Relaxed point defects in La4W3Zn3O18 (C2)

Each is one defect in a periodic cell, named by the atoms that it adds and removes. Nearby atoms may have rearranged, and its site needn't be the most stable one. Unless it was free, the lattice is the bulk crystal's, which may come from another functional.

Cd in place of one La atom (CdLa15O72W12Zn12, charge -1), loosely relaxed in r2SCAN:
112
Lattice="-0.0185 7.8447 7.9237 -0.0185 -7.8447 7.9237 11.8551 3.9223 -0.0007" pbc="T T T"
O 3.815 0.295 1.692
W 2.043 0.11 1.911
O 1.573 1.999 1.889
Zn 9.809 4.011 1.907
O 7.792 4.094 1.902
O 5.966 2.135 2.215
O 9.82 1.953 2.296
O 0.035 -0.122 2.367
O 10.288 -0.124 3.843
O 2.282 0.371 3.845
O 5.568 0.055 3.884
La 7.781 2.062 3.918
La -0.003 -2.039 3.97
La 4.052 -1.871 3.965
La 4.137 1.982 3.953
O 6.267 3.973 4.032
La 11.828 5.799 3.959
La 7.704 5.901 3.973
O 1.545 3.796 4.076
O 9.544 4.291 4.056
O 7.78 0.008 5.415
O 7.79 7.865 5.437
O 3.836 -3.953 5.532
O 11.796 3.836 5.482
O 2.073 -1.953 5.556
O 9.762 2.124 5.551
O 3.831 3.89 5.562
O 2.001 5.872 5.634
O 5.86 -1.804 5.678
O 6.005 1.925 5.683
O 5.884 6.047 5.705
W 2.054 -3.803 6.029
O 10.256 -1.928 6.019
Zn 2.013 0.034 6.037
O 4.037 0.149 6.014
Zn 9.717 0.087 5.98
W 2.044 3.986 6.008
W 9.81 3.96 6.009
Zn 9.719 7.888 5.968
Zn 5.939 -3.86 6.097
W 5.892 0.063 6.105
O 1.687 2.108 6.091
Zn 5.96 3.974 6.094
O 10.217 5.867 6.075
W 5.897 7.918 6.121
O 8.037 4.155 6.229
O 0.039 -3.522 6.332
O 0.016 4.206 6.276
O 10.321 -3.918 7.833
O 2.211 -3.724 7.828
O 6.213 0.039 7.831
O 10.382 3.77 7.813
O 2.086 4.181 7.83
O 6.228 7.899 7.844
Cd -0.018 -1.92 7.918
La 11.832 -1.7 7.921
La -0.017 2.098 7.92
La -0.019 5.927 7.914
O 5.589 -3.846 8.011
O 1.451 -0.151 8.035
O 9.617 0.176 8.014
O 5.596 3.964 7.998
O 1.489 7.849 8.005
O 9.725 8.117 8.012
O 11.78 0.41 9.51
O 3.786 0.242 9.633
O 11.797 8.143 9.571
W 5.914 -3.84 9.736
Zn 5.871 0.054 9.745
W 5.932 3.986 9.721
O 10.137 6.035 9.75
Zn 5.865 7.905 9.746
O 10.198 -1.758 9.823
W 2.011 0.039 9.837
W 9.765 0.119 9.816
O 1.6 1.946 9.773
Zn 9.806 3.958 9.801
O 7.782 4.083 9.805
W 9.771 7.913 9.83
Zn 2.094 -3.828 9.859
Zn 2.102 3.97 9.875
O 5.955 2.118 10.135
O 5.809 5.85 10.145
O 2.029 6.081 10.144
O 5.806 -1.98 10.176
O 2.059 -1.794 10.302
O 7.983 -0.032 10.308
O 9.74 1.968 10.284
O 7.984 7.81 10.277
O 4.032 -3.896 10.426
O 0.027 -0.085 10.365
O 4.034 3.937 10.405
O 10.28 -0.095 11.791
O 5.562 0.071 11.835
O 2.281 0.372 11.799
La 4.038 -1.847 11.937
La -0.004 1.881 11.882
La 11.823 1.884 11.873
La 4.115 1.984 11.868
La 7.754 2.05 11.875
O 6.249 3.967 11.934
La 7.677 5.899 11.879
O 1.52 3.829 11.973
O 9.529 4.285 11.988
O 11.776 3.807 13.467
O 5.982 1.936 13.635
O 9.773 2.156 13.615
Zn 2.004 0.095 13.932
W 9.77 4.028 13.926
O 4.022 0.133 13.955
O 1.609 2.167 13.951
O 7.996 4.214 14.136

Cd in place of one La atom (CdLa15O72W12Zn12, charge +1), loosely relaxed in r2SCAN:
112
Lattice="-0.0185 7.8447 7.9237 -0.0185 -7.8447 7.9237 11.8551 3.9223 -0.0007" pbc="T T T"
O 3.812 0.088 1.563
O 1.601 1.965 1.821
W 2.07 0.097 1.903
O 7.755 4.045 1.904
Zn 9.774 3.979 1.9
O 6.136 1.944 2.09
O 9.814 1.925 2.265
O 0.018 -0.098 2.36
O 4.082 3.778 2.536
O 5.642 1.168 3.276
O 2.302 0.418 3.822
O 10.275 -0.095 3.883
La 7.813 2.116 3.942
La 11.841 5.8 3.94
La 7.724 5.875 3.946
La 3.948 -1.884 4.042
La 11.84 1.901 3.952
O 6.277 3.92 3.974
O 9.559 4.25 4.046
Cd 3.812 2.113 4.108
O 1.557 3.812 4.057
O 5.848 -1.624 5.44
O 7.747 0.033 5.375
O 7.794 7.838 5.367
O 11.794 3.821 5.526
O 3.853 -3.909 5.584
O 2.018 -1.937 5.648
O 3.831 3.852 5.588
O 2.026 5.868 5.603
O 5.875 6.003 5.608
O 4.155 0.27 5.73
O 9.805 2.14 5.701
W 2.05 -3.855 6.044
O 10.198 -1.957 5.994
Zn 2.071 0.104 5.991
Zn 9.715 0.06 5.951
O 6.194 1.969 5.971
W 2.032 3.985 6.031
W 9.791 4.016 6.004
O 10.243 5.895 6.013
Zn 9.702 7.881 5.981
Zn 5.946 -3.916 6.124
O 1.645 2.12 6.088
Zn 5.91 3.984 6.12
W 5.911 7.877 6.053
W 5.974 0.165 6.204
O 8.018 4.213 6.176
O 0.05 -3.641 6.27
O 0.031 4.237 6.261
O 10.305 -3.937 7.836
O 10.328 3.912 7.832
O 2.093 4.203 7.842
O 6.341 7.784 7.75
O 2.118 -3.633 7.854
La 0 -1.933 7.926
La 11.806 -1.843 7.922
O 6.167 -0.148 7.907
O 5.599 -3.899 8.046
O 1.535 -0.027 8.007
O 9.717 0.234 7.994
La 11.824 6.039 7.951
O 1.444 7.801 8.008
O 9.742 8.014 8.032
La 11.807 9.813 7.982
O 5.584 4.148 8.068
Zn 5.8 7.69 9.544
O 3.816 0.302 9.635
O 11.78 0.306 9.583
O 11.801 8.114 9.613
W 5.869 -3.801 9.792
O 10.116 -1.799 9.793
W 2.052 0.078 9.844
Zn 5.864 0.101 9.796
W 9.759 0.075 9.819
O 1.593 1.966 9.83
W 5.903 4.029 9.789
Zn 9.768 3.98 9.82
Zn 2.127 -3.911 9.89
Zn 2.094 3.984 9.887
O 7.753 4.173 9.853
O 10.17 6.015 9.857
W 9.742 7.884 9.859
O 5.74 -1.998 10.135
O 5.953 2.17 10.094
O 2.075 -1.796 10.178
O 9.775 1.959 10.195
O 1.961 6.071 10.222
O 0.043 -0.138 10.277
O 7.964 -0.034 10.268
O 7.977 7.736 10.299
O 5.778 5.924 10.373
O 4.019 3.97 10.458
O 10.247 -0.09 11.77
O 5.535 0.065 11.806
O 2.277 0.339 11.795
La -0.01 1.886 11.881
La 11.825 1.881 11.884
La 4.108 1.995 11.905
La 7.778 2.043 11.857
La 7.749 5.828 11.924
La 3.987 -1.883 11.957
O 1.568 3.828 12.011
O 6.25 3.92 11.988
O 9.536 4.167 11.985
O 11.767 3.832 13.474
O 5.982 1.9 13.629
O 9.763 2.118 13.658
O 4.037 0.088 13.947
W 9.759 3.985 13.932
Zn 2.02 0.044 13.971
O 1.715 2.126 14.006
O 7.982 4.219 14.133

Cd in place of one La atom (CdLa15O72W12Zn12, atomic moments summing to 0.9 μB), loosely relaxed in r2SCAN:
112
Lattice="-0.0185 7.8447 7.9237 -0.0185 -7.8447 7.9237 11.8551 3.9223 -0.0007" pbc="T T T"
O 3.827 0.142 1.607
W 2.075 0.127 1.919
O 1.595 1.985 1.858
Zn 9.783 3.982 1.913
O 6.125 2.126 1.962
O 7.763 4.183 1.977
O 9.779 1.951 2.326
O 0.041 -0.081 2.396
O 4.063 3.816 2.527
O 2.394 0.42 3.842
O 10.263 -0.124 3.862
O 5.558 0.329 3.892
La 7.713 1.95 3.928
La 7.689 5.89 3.93
La 4.029 -1.706 3.994
La 11.819 1.892 3.954
Cd 4.125 2.03 3.961
O 6.309 3.858 4.026
La 11.834 5.807 3.959
O 1.514 3.858 4.057
O 9.59 4.326 4.056
O 7.783 -0.018 5.416
O 7.783 7.831 5.442
O 5.864 -1.764 5.544
O 3.833 3.787 5.51
O 11.807 3.798 5.537
O 3.843 -3.931 5.554
O 2.009 -1.948 5.612
O 9.762 2.154 5.646
O 2.049 5.86 5.646
O 5.836 6.009 5.608
O 6.128 1.961 5.95
W 2.057 -3.834 5.987
O 10.24 -1.96 6.042
Zn 2.058 0.112 5.999
Zn 9.704 0.053 5.967
O 1.595 2.118 6.047
W 2.056 3.961 5.977
W 9.773 4.015 5.982
Zn 9.721 7.884 5.971
Zn 5.935 -3.817 6.074
O 4.064 0.105 6.088
W 5.903 0.119 6.148
Zn 5.927 3.976 6.093
O 10.264 5.901 6.054
W 5.917 7.905 6.097
O 0.022 -3.612 6.24
O 0.017 4.252 6.249
O 8.014 4.255 6.197
O 10.314 -3.975 7.838
O 2.078 -3.67 7.817
O 10.322 3.886 7.818
O 2.085 4.147 7.811
O 6.202 7.769 7.82
La -0.012 -5.737 7.901
La 0.004 -1.932 7.901
O 6.244 -0.106 7.854
La 0.029 5.904 7.92
La 11.831 6.044 7.931
O 5.578 -3.718 7.983
O 1.505 -0.005 8.014
O 9.726 0.302 8.001
O 5.592 4.122 8.017
O 1.479 7.85 8.011
O 9.726 8.112 8.017
O 11.781 0.326 9.59
O 11.787 8.153 9.597
W 5.864 -3.889 9.706
O 10.135 -1.788 9.747
Zn 5.865 0.021 9.746
O 3.812 0.259 9.651
W 5.88 4.023 9.744
Zn 5.851 7.928 9.742
W 2.036 0.087 9.841
W 9.772 0.074 9.815
O 1.604 1.978 9.827
Zn 9.767 3.978 9.812
O 10.141 6.041 9.789
W 9.761 7.917 9.834
Zn 2.124 -3.891 9.882
Zn 2.105 4 9.88
O 7.75 4.094 9.884
O 5.908 2.156 10.069
O 2.039 -1.79 10.155
O 9.774 1.961 10.247
O 1.974 6.091 10.192
O 5.74 -2.016 10.251
O 0.027 -0.109 10.289
O 7.977 -0.038 10.254
O 5.823 5.886 10.283
O 7.976 7.772 10.271
O 4.031 3.987 10.437
O 10.234 -0.12 11.774
O 5.615 0.128 11.807
O 2.261 0.334 11.788
La 7.752 2.005 11.829
La 3.998 -1.851 11.914
La 11.805 1.882 11.886
La 4.119 1.991 11.884
La 11.823 5.803 11.887
La 7.715 5.875 11.893
O 1.537 3.823 11.98
O 6.272 3.878 11.981
O 9.57 4.268 11.993
O 11.782 3.796 13.495
O 9.741 2.133 13.582
O 5.981 1.929 13.711
Zn 2.026 0.059 13.946
O 4.033 0.121 13.876
W 9.757 3.992 13.933
O 1.672 2.132 13.958
O 7.993 4.22 14.14
